Relaxed surfaces of Zn5Te6Cs2 (P-4m2)

Miller indices refer to the conventional cell with roughly a = 4.5 Å, c = 20.7 Å. A slab's termination, or an adsorbate's site, needn't be the most stable one. Unless it was free, the lattice is the bulk crystal's, which may come from another functional.

A (001) slab (2 Cs, 6 Te and 5 Zn atoms), relaxed in r2SCAN+rVV10:
13
Lattice="4.4669 0 0 0 4.4669 0 0 0 34.2909" pbc="T T F"
Cs 0 2.233 8.2
Te 2.233 0 9.88
Zn 0 0 11.369
Te 0 2.233 12.81
Zn 2.233 2.233 14.251
Te 2.233 0 15.7
Zn 0 0 17.145
Te 0 2.233 18.591
Zn 2.233 2.233 20.04
Te 2.233 0 21.481
Zn 0 0 22.922
Te 0 2.233 24.411
Cs 2.233 0 26.091
